Relaxed structures: Pm-3n Nb3Pt(110) on P42/nmc HfO2(100)

1 cell of Nb3Pt(110) on 2 of HfO2(100), with [001] along [001]; the film is strained by −0.1% and −2.3% in the plane and +1.8% along its normal. The learned potential PET-MAD placed the film on the substrate, for up to three pairs of terminations. DFT then relaxed up to 6 Å on each side of the interface, with the rest of the substrate held and the rest of the film rigid, and the same atoms of each slab alone.

The interface (22 Hf, 24 Nb, 44 O and 8 Pt atoms), relaxed in r2SCAN+rVV10:
98
Lattice="0 5.1523 0 -7.1284 0 0 0 0 48" pbc="T T F"
O -5.346 0.911 7.397
O -1.782 0.911 7.397
O -5.348 3.343 7.463
O -1.783 3.343 7.463
Hf -3.565 2.046 7.738
Hf -0.001 2.046 7.738
Hf -5.346 4.676 9.002
Hf -1.782 4.676 9.002
O -7.127 0.693 9.249
O -3.563 0.693 9.249
O -3.565 3.313 9.296
O -0.001 3.313 9.296
O -5.348 4.135 11.063
O -1.784 4.135 11.063
O -5.346 1.568 11.219
O -1.782 1.568 11.219
Hf -7.126 2.522 11.229
Hf -3.562 2.522 11.229
Hf -5.346 0 12.902
Hf -1.782 0 12.902
O -3.564 1.038 12.902
O 0 1.038 12.902
O -3.564 3.615 12.902
O 0 3.615 12.902
O -5.346 1.538 14.684
O -1.782 1.538 14.684
Hf -3.564 2.576 14.684
Hf 0 2.576 14.684
O -5.346 4.114 14.684
O -1.782 4.114 14.684
Hf -5.346 0 16.466
Hf -1.782 0 16.466
O -3.564 1.038 16.466
O 0 1.038 16.466
O -3.564 3.615 16.466
O 0 3.615 16.466
O -5.346 1.538 18.248
O -1.782 1.538 18.248
Hf -3.564 2.576 18.248
Hf 0 2.576 18.248
O -5.346 4.114 18.248
O -1.782 4.114 18.248
Hf -5.346 0 20.03
Hf -1.782 0 20.03
O -3.564 1.038 20.03
O 0 1.038 20.03
O -3.564 3.615 20.03
O 0 3.615 20.03
O -1.781 1.551 21.768
Hf -0.007 2.546 21.782
O -1.887 4.119 21.837
O -5.244 4.17 21.815
O -5.345 1.554 21.919
Hf -3.583 2.652 21.883
O -7.092 3.778 23.406
O -0.075 1.169 23.641
Hf -1.745 5.102 23.593
Hf -5.293 0.047 23.664
O -3.421 1.107 23.668
O -3.692 3.686 23.721
Hf -0.046 2.685 25.178
O -5.236 1.909 25.263
O -1.745 3.97 25.353
Hf -3.22 2.447 25.46
O -5.962 4.503 25.493
O -1.496 1.35 25.946
Nb -5.233 0.691 27.086
Nb -5.302 3.3 27.224
Nb -2.416 4.856 27.32
Nb -0.838 2.074 28.018
Pt -3.385 2.15 28.724
Pt -6.998 4.659 28.84
Nb -4.145 4.72 29.586
Nb -6.08 2.058 29.768
Nb -1.641 0.814 30.606
Nb -1.649 3.405 30.617
Nb -4.278 2.107 31.517
Nb -6.037 4.663 31.517
Pt -6.971 2.105 32.46
Pt -3.409 4.679 32.469
Nb -2.515 2.103 33.398
Nb -0.729 4.681 33.399
Nb -5.19 0.823 34.325
Nb -5.196 3.398 34.324
Nb -0.727 2.103 35.25
Nb -2.519 4.682 35.249
Pt -3.414 2.106 36.154
Pt -6.964 4.681 36.161
Nb -6.029 2.103 37.118
Nb -4.343 4.679 37.119
Nb -1.629 0.819 37.969
Nb -1.628 3.396 37.969
Nb -4.279 2.101 38.989
Nb -6.102 4.678 38.982
Pt -7.007 2.102 39.765
Pt -3.371 4.678 39.765
Nb -2.456 2.106 40.63
Nb -0.785 4.679 40.633

The strained slab of Pm-3n Nb3Pt(110) alone (24 Nb and 8 Pt atoms), relaxed in r2SCAN+rVV10:
32
Lattice="0 5.1523 0 -7.1284 0 0 0 0 26.88" pbc="T T F"
Nb -5.177 0.874 6.721
Nb -5.175 3.451 6.721
Nb -0.709 2.163 7.41
Nb -2.515 4.74 7.409
Pt -3.299 2.164 8.184
Pt -7.051 4.74 8.185
Nb -6.095 2.164 9.236
Nb -4.252 4.74 9.238
Nb -1.613 0.875 10.151
Nb -1.612 3.451 10.151
Nb -4.267 2.162 11.036
Nb -6.082 4.74 11.034
Pt -6.957 2.164 11.996
Pt -3.395 4.737 12.005
Nb -2.502 2.161 12.934
Nb -0.715 4.739 12.935
Nb -5.176 0.881 13.86
Nb -5.182 3.457 13.86
Nb -0.713 2.162 14.786
Nb -2.505 4.741 14.785
Pt -3.4 2.164 15.69
Pt -6.95 4.739 15.697
Nb -6.015 2.162 16.654
Nb -4.33 4.738 16.654
Nb -1.615 0.877 17.505
Nb -1.614 3.454 17.505
Nb -4.265 2.16 18.525
Nb -6.089 4.737 18.518
Pt -6.993 2.161 19.301
Pt -3.357 4.737 19.301
Nb -2.442 2.165 20.166
Nb -0.771 4.737 20.169

The interface (22 Hf, 24 Nb, 44 O and 8 Pt atoms), relaxed in r2SCAN+rVV10:
98
Lattice="0 5.1523 0 -7.1284 0 0 0 0 48" pbc="T T F"
O -5.346 0.911 7.318
O -1.782 0.911 7.318
O -5.348 3.343 7.383
O -1.783 3.343 7.383
Hf -3.565 2.046 7.658
Hf -0.001 2.046 7.658
Hf -5.346 4.676 8.923
Hf -1.782 4.676 8.923
O -7.127 0.693 9.17
O -3.563 0.693 9.17
O -3.565 3.313 9.217
O -0.001 3.313 9.217
O -5.348 4.135 10.983
O -1.784 4.135 10.983
O -5.346 1.568 11.139
O -1.782 1.568 11.139
Hf -7.126 2.522 11.149
Hf -3.562 2.522 11.149
Hf -5.346 0 12.822
Hf -1.782 0 12.822
O -3.564 1.038 12.822
O 0 1.038 12.822
O -3.564 3.615 12.822
O 0 3.615 12.822
O -5.346 1.538 14.605
O -1.782 1.538 14.605
Hf -3.564 2.576 14.605
Hf 0 2.576 14.605
O -5.346 4.114 14.605
O -1.782 4.114 14.605
Hf -5.346 0 16.387
Hf -1.782 0 16.387
O -3.564 1.038 16.387
O 0 1.038 16.387
O -3.564 3.615 16.387
O 0 3.615 16.387
O -5.346 1.538 18.169
O -1.782 1.538 18.169
Hf -3.564 2.576 18.169
Hf 0 2.576 18.169
O -5.346 4.114 18.169
O -1.782 4.114 18.169
Hf -5.346 0 19.951
Hf -1.782 0 19.951
O -3.564 1.038 19.951
O 0 1.038 19.951
O -3.564 3.615 19.951
O 0 3.615 19.951
O -1.7 1.441 21.735
Hf -3.419 2.529 21.719
O -1.736 4.061 21.668
O -5.295 1.644 21.847
Hf -7.103 2.655 21.774
O -5.618 4.253 21.813
O -3.537 3.833 23.31
O -3.397 1.265 23.54
Hf -1.714 5.065 23.509
Hf -5.141 0.12 23.577
O -0.511 3.357 23.659
O -7.067 0.877 23.763
O -5.485 3.792 24.94
Hf -3.667 2.802 25.148
Hf -6.826 2.315 25.344
O -5.049 1.263 25.42
O -2.392 4.547 25.441
O -1.815 1.985 25.619
Nb -2.945 0.677 27.024
Nb -1.57 3.431 27.238
Pt -4.078 3.236 28.1
Pt -0.475 0.826 28.215
Nb -6.698 3.37 28.838
Nb -4.932 0.721 28.886
Nb -2.292 2.051 29.89
Nb -2.325 4.629 29.888
Nb -6.68 0.746 30.798
Nb -5.003 3.355 30.776
Pt -4.078 0.782 31.719
Pt -0.505 3.335 31.68
Nb -1.395 0.767 32.634
Nb -3.181 3.341 32.633
Nb -5.856 2.061 33.559
Nb -5.862 4.637 33.559
Nb -3.185 0.769 34.484
Nb -1.393 3.342 34.485
Pt -0.51 0.765 35.417
Pt -4.072 3.344 35.409
Nb -4.958 0.765 36.362
Nb -6.749 3.341 36.364
Nb -2.293 2.058 37.241
Nb -2.295 4.634 37.24
Nb -6.782 0.763 38.184
Nb -4.924 3.339 38.186
Pt -3.987 0.766 39.15
Pt -0.595 3.341 39.143
Nb -1.423 0.767 40.001
Nb -3.156 3.349 40.007
Nb -5.855 2.067 40.705
Nb -5.861 4.638 40.704

The strained slab of Pm-3n Nb3Pt(110) alone (24 Nb and 8 Pt atoms), relaxed in r2SCAN+rVV10:
32
Lattice="0 5.1523 0 -7.1284 0 0 0 0 26.88" pbc="T T F"
Nb -3.319 0.766 6.7
Nb -1.598 3.342 6.701
Pt -0.759 0.77 7.572
Pt -4.159 3.347 7.572
Nb -5.169 0.774 8.35
Nb -6.876 3.35 8.35
Nb -2.458 2.063 9.351
Nb -2.461 4.64 9.351
Nb -6.877 0.775 10.253
Nb -5.168 3.35 10.254
Pt -4.231 0.774 11.155
Pt -0.686 3.352 11.151
Nb -1.563 0.774 12.097
Nb -3.349 3.349 12.095
Nb -6.024 2.068 13.022
Nb -6.03 4.644 13.021
Nb -3.353 0.776 13.946
Nb -1.561 3.349 13.947
Pt -0.679 0.772 14.88
Pt -4.24 3.351 14.871
Nb -5.127 0.773 15.824
Nb -6.918 3.348 15.827
Nb -2.461 2.065 16.703
Nb -2.464 4.641 16.703
Nb -6.951 0.77 17.647
Nb -5.093 3.347 17.649
Pt -4.155 0.773 18.612
Pt -0.764 3.348 18.605
Nb -1.591 0.774 19.463
Nb -3.325 3.356 19.469
Nb -6.024 2.074 20.167
Nb -6.029 4.646 20.166

The interface (22 Hf, 24 Nb, 44 O and 8 Pt atoms), relaxed in r2SCAN+rVV10:
98
Lattice="0 5.1523 0 -7.1284 0 0 0 0 48" pbc="T T F"
O -5.346 0.911 7.33
O -1.782 0.911 7.33
O -5.348 3.343 7.395
O -1.783 3.343 7.395
Hf -3.565 2.046 7.67
Hf -0.001 2.046 7.67
Hf -5.346 4.676 8.935
Hf -1.782 4.676 8.935
O -7.127 0.693 9.182
O -3.563 0.693 9.182
O -3.565 3.313 9.229
O -0.001 3.313 9.229
O -5.348 4.135 10.995
O -1.784 4.135 10.995
O -5.346 1.568 11.151
O -1.782 1.568 11.151
Hf -7.126 2.522 11.161
Hf -3.562 2.522 11.161
Hf -5.346 0 12.834
Hf -1.782 0 12.834
O -3.564 1.038 12.834
O 0 1.038 12.834
O -3.564 3.615 12.834
O 0 3.615 12.834
O -5.346 1.538 14.617
O -1.782 1.538 14.617
Hf -3.564 2.576 14.617
Hf 0 2.576 14.617
O -5.346 4.114 14.617
O -1.782 4.114 14.617
Hf -5.346 0 16.399
Hf -1.782 0 16.399
O -3.564 1.038 16.399
O 0 1.038 16.399
O -3.564 3.615 16.399
O 0 3.615 16.399
O -5.346 1.538 18.181
O -1.782 1.538 18.181
Hf -3.564 2.576 18.181
Hf 0 2.576 18.181
O -5.346 4.114 18.181
O -1.782 4.114 18.181
Hf -5.346 0 19.963
Hf -1.782 0 19.963
O -3.564 1.038 19.963
O 0 1.038 19.963
O -3.564 3.615 19.963
O 0 3.615 19.963
O -1.789 1.565 21.68
Hf -7.115 2.53 21.696
O -5.251 4.145 21.712
O -5.333 1.518 21.831
Hf -3.601 2.625 21.785
O -1.889 4.112 21.8
O -7.001 3.7 23.377
O -0.07 1.105 23.496
O -3.406 1.018 23.624
Hf -5.332 5.095 23.648
Hf -1.711 5.103 23.551
O -3.874 3.564 23.693
O -5.289 1.581 25.029
O -1.786 3.729 25.03
Hf -0.001 2.542 25.095
Hf -3.376 2.358 25.355
O -1.601 1.252 25.599
O -5.92 4.205 25.573
Pt -5.391 1.544 27.274
Pt -1.814 3.938 27.294
Nb -6.073 4.132 27.61
Nb -1.146 1.349 27.79
Nb -3.619 0.159 28.879
Nb -3.612 2.735 28.899
Nb -6.359 1.465 29.716
Nb -0.833 4.015 29.695
Pt -1.803 1.434 30.639
Pt -5.415 4.043 30.634
Nb -4.515 1.464 31.544
Nb -2.692 4.018 31.552
Nb -0.044 0.166 32.498
Nb -0.05 2.741 32.497
Nb -2.709 1.446 33.423
Nb -4.501 4.026 33.422
Pt -5.389 1.448 34.347
Pt -1.827 4.022 34.356
Nb -0.933 1.446 35.285
Nb -6.276 4.024 35.286
Nb -3.61 0.161 36.196
Nb -3.609 2.737 36.196
Nb -6.266 1.448 37.165
Nb -0.949 4.024 37.162
Pt -1.876 1.445 37.956
Pt -5.339 4.024 37.96
Nb -4.488 1.452 39.1
Nb -2.718 4.023 39.102
Nb -0.042 0.165 39.777
Nb -0.047 2.741 39.782
Nb -2.579 1.452 40.681
Nb -4.628 4.035 40.674

The strained slab of Pm-3n Nb3Pt(110) alone (24 Nb and 8 Pt atoms), relaxed in r2SCAN+rVV10:
32
Lattice="0 5.1523 0 -7.1284 0 0 0 0 26.88" pbc="T T F"
Pt -5.487 1.514 6.729
Pt -1.676 4.093 6.731
Nb -1.04 1.517 7.244
Nb -6.123 4.092 7.244
Nb -3.58 0.256 8.331
Nb -3.585 2.833 8.331
Nb -6.364 1.535 9.187
Nb -0.799 4.112 9.188
Pt -1.813 1.539 10.125
Pt -5.352 4.115 10.128
Nb -4.499 1.54 11.024
Nb -2.664 4.115 11.024
Nb -0.017 0.254 11.97
Nb -0.023 2.83 11.969
Nb -2.682 1.535 12.895
Nb -4.475 4.114 12.894
Pt -5.362 1.537 13.819
Pt -1.8 4.111 13.828
Nb -0.906 1.535 14.756
Nb -6.249 4.112 14.758
Nb -3.584 0.25 15.668
Nb -3.582 2.825 15.668
Nb -6.239 1.537 16.637
Nb -0.922 4.113 16.634
Pt -1.849 1.534 17.427
Pt -5.312 4.113 17.432
Nb -4.462 1.541 18.572
Nb -2.691 4.111 18.573
Nb -0.015 0.253 19.249
Nb -0.02 2.83 19.253
Nb -4.602 4.124 20.146
Nb -2.552 1.541 20.152
